Relaxed structures: AgBi3S6

In AgBi3S6, every Bi atom was replaced by P, As or Sb. Each began in the structure of AgBi3S6, and the atoms and the lattice relaxed within its symmetry.

AgBi3S6 (P-1), relaxed in HISS (our DFT code):
{"group": "P-1", "cell": {"a": 4.251, "b": 6.833, "c": 8.75, "alpha": 88.75, "beta": 76.35, "gamma": 82.07}, "sites": [["Ag", "1a", 0, 0, 0], ["Bi", "1b", 0, 0, 0.5], ["Bi", "2i", 0.3294, 0.5252, 0.7744], ["S", "2i", 0.1535, 0.6833, 0.097], ["S", "2i", 0.1625, 0.1648, 0.2], ["S", "2i", 0.4223, 0.2669, 0.5319]]}

AgBi3S6 (P-1), relaxed in LDA (CP2K):
{"group": "P-1", "cell": {"a": 4.125, "b": 6.933, "c": 8.558, "alpha": 89.51, "beta": 77.54, "gamma": 79.2}, "sites": [["Ag", "1a", 0, 0, 0], ["Bi", "1b", 0, 0, 0.5], ["Bi", "2i", 0.3226, 0.5335, 0.777], ["S", "2i", 0.1475, 0.6848, 0.1009], ["S", "2i", 0.2139, 0.1502, 0.1972], ["S", "2i", 0.4005, 0.2768, 0.5217]]}

AgSb3S6 (C2/m), relaxed in PBEsol (our DFT code):
{"group": "C2/m", "cell": {"a": 12.67, "b": 3.755, "c": 9.178, "beta": 91.43}, "sites": [["Ag", "2a", 0, 0, 0], ["S", "4i", 0.084, 0, 0.7608], ["S", "4i", 0.1272, 0.5, 0.4261], ["S", "4i", 0.1471, 0.5, 0.0523], ["Sb", "2c", 0, 0, 0.5], ["Sb", "4i", 0.2323, 0.5, 0.8026]]}

AgSb3S6 (started in C2/m), relaxed in HISS (our DFT code):
{"group": "P-1", "cell": {"a": 3.708, "b": 7.093, "c": 9.42, "alpha": 97.44, "beta": 90.01, "gamma": 105.14}, "sites": [["Ag", "1a", 0, 0, 0], ["S", "2i", 0.0736, 0.1473, 0.7616], ["S", "2i", 0.3429, 0.686, 0.9499], ["S", "2i", 0.3871, 0.774, 0.5538], ["Sb", "1b", 0, 0, 0.5], ["Sb", "2i", 0.2888, 0.577, 0.1868]]}

AgSb3S6 (C2/m), relaxed in LDA (CP2K):
{"group": "C2/m", "cell": {"a": 12.418, "b": 3.758, "c": 9.169, "beta": 90.85}, "sites": [["Ag", "2a", 0, 0, 0], ["S", "4i", 0.0836, 0, 0.7609], ["S", "4i", 0.1316, 0.5, 0.4275], ["S", "4i", 0.1444, 0.5, 0.0531], ["Sb", "2c", 0, 0, 0.5], ["Sb", "4i", 0.2339, 0.5, 0.8012]]}

AgSb3S6 (P-1), held on the lattice of AgBi3S6, relaxed in r2SCAN (our DFT code):
{"group": "P-1", "cell": {"a": 4.227, "b": 6.948, "c": 8.778, "alpha": 88.61, "beta": 76.88, "gamma": 81.09}, "sites": [["Ag", "1a", 0, 0, 0], ["S", "2i", 0.1572, 0.6675, 0.0888], ["S", "2i", 0.1585, 0.158, 0.217], ["S", "2i", 0.4113, 0.2319, 0.5637], ["Sb", "1b", 0, 0, 0.5], ["Sb", "2i", 0.2856, 0.5384, 0.7934]]}

AgSb3S6 (P-1), held on the lattice of AgBi3S6, relaxed in PBEsol (our DFT code):
{"group": "P-1", "cell": {"a": 4.171, "b": 6.92, "c": 8.601, "alpha": 89.13, "beta": 77.52, "gamma": 80.53}, "sites": [["Ag", "1a", 0, 0, 0], ["S", "2i", 0.1553, 0.6748, 0.0942], ["S", "2i", 0.1724, 0.1618, 0.2078], ["S", "2i", 0.4126, 0.2599, 0.5393], ["Sb", "1b", 0, 0, 0.5], ["Sb", "2i", 0.3039, 0.5288, 0.7823]]}

AgSb3S6 (P-1), held on the lattice of AgBi3S6, relaxed in HISS (our DFT code):
{"group": "P-1", "cell": {"a": 4.256, "b": 6.831, "c": 8.745, "alpha": 88.78, "beta": 76.36, "gamma": 81.93}, "sites": [["Ag", "1a", 0, 0, 0], ["S", "2i", 0.1435, 0.1629, 0.2367], ["S", "2i", 0.157, 0.6603, 0.0867], ["S", "2i", 0.4162, 0.2169, 0.5747], ["Sb", "1b", 0, 0, 0.5], ["Sb", "2i", 0.2809, 0.5432, 0.7981]]}
